Tetragonal Sn2CoN2 from first principles

Sn2CoN2 was derived from Hf2CoN2 (I4/mmm; itself a constructed crystal) by replacing Hf by Sn.

VASP relaxed the cell in PBEsol, with PBE PAW potentials (N, Co, Sn_d), a 520 eV cutoff, Gaussian smearing of 0.1 eV. That geometry also served for the hybrid HSE06 (VASP). A copy was also relaxed with the machine-learned potential MACE-MPA-0 and r2SCAN (VASP).

Computing times, on virtual CPUs of a shared Intel Xeon server
Method | k-points | One run
PBEsol (VASP) | 12×12×12 | not given
r2SCAN (VASP) | 12×12×12 | not given
HSE06 (VASP) | 7×7×7 | not given
RPA@PBEsol (VASP) | n/a | not given
MACE-MPA-0 | n/a | under 1 s on 1 CPU
PBEsol+DMFT (w2dynamics) | 14×14×14 | 7.6 min on 8 CPUs
One run is the wall time to compute the 5-atom cell from scratch, at fixed geometry with those k-points, plus any analysis of its bands, orbitals and charges, which differs between methods. The RPA's time for a cell covers about twenty starts of its program, on the primitive cell and several k-meshes, which count as one run. DMFT's k-points and times are for primitive cells, which can have fewer atoms, and one run covers its bands and all the iterations of its loop.

A machine-learned potential finds that this structure, once disturbed, distorts and gains at least 172 meV per atom. The density of states is a broadened average over interpolated bands, and can be 20% or more from the value at the Fermi level itself. Bulk Sn2CoN2 was computed with parallel spins. At its relaxed geometry under PBEsol, the lower of two antiparallel starts ends within 15 meV per magnetic atom, so the true order is left open.

Property | Method and value
Formation energy (eV/atom) | PBEsol gives 0.451, MACE-MPA-0 gives 0.415
Spin moment per atom (μB) | PBEsol gives 0.32, HSE06 gives 0.49, r2SCAN gives 0.49
Volume per atom (Å³) | PBEsol gives 13.85, MACE-MPA-0 gives 13.32
Density of states at E_F (states/eV per atom) | PBEsol gives 0.65, r2SCAN gives 0.48

It has no band gap in PBEsol, and the states at the Fermi level are mainly Co d. r2SCAN-L in the program VASP has no result, as it failed a test of convergence. Dynamical mean-field theory (PBEsol+DMFT in w2dynamics; U = 8.1 eV and J = 0.88 eV on Co d; a static U of 6 eV on N p) describes the paramagnet at 600 K. Such results depend on U and J, and some true Mott insulators stay metals. The paramagnet is a metal whose quasiparticles are damped, so its mass enhancement is rough. It has a mass enhancement of 2.7 and unscreened d moments of up to 1.3 μB.

At 0 K, MACE-MPA-0 finds almost no stiffness against one strain. In PBEsol it is unstable against its elements. The RPA's numerical error is about 5 meV per atom in a crystal with a clear gap and 15 in one without (40 in a magnetic metal), or at times three times that, so it doesn't resolve smaller differences. Its formation energies count from magnetic elements whose own energies can be 0.1 to 0.2 eV per atom off. In RPA@PBEsol (VASP), at the PBEsol geometry and so with some strain energy, this crystal's formation energy from the elements is 0.612 eV/atom.

{"space_group": "I4/mmm (No. 139)", "abc_angstrom": [3.498, 3.498, 11.317], "angles": [90, 90, 90], "sites": [["N", "4e", 0, 0, 0.162], ["Co", "2a", 0, 0, 0], ["Sn", "4e", 0, 0, 0.3597]]}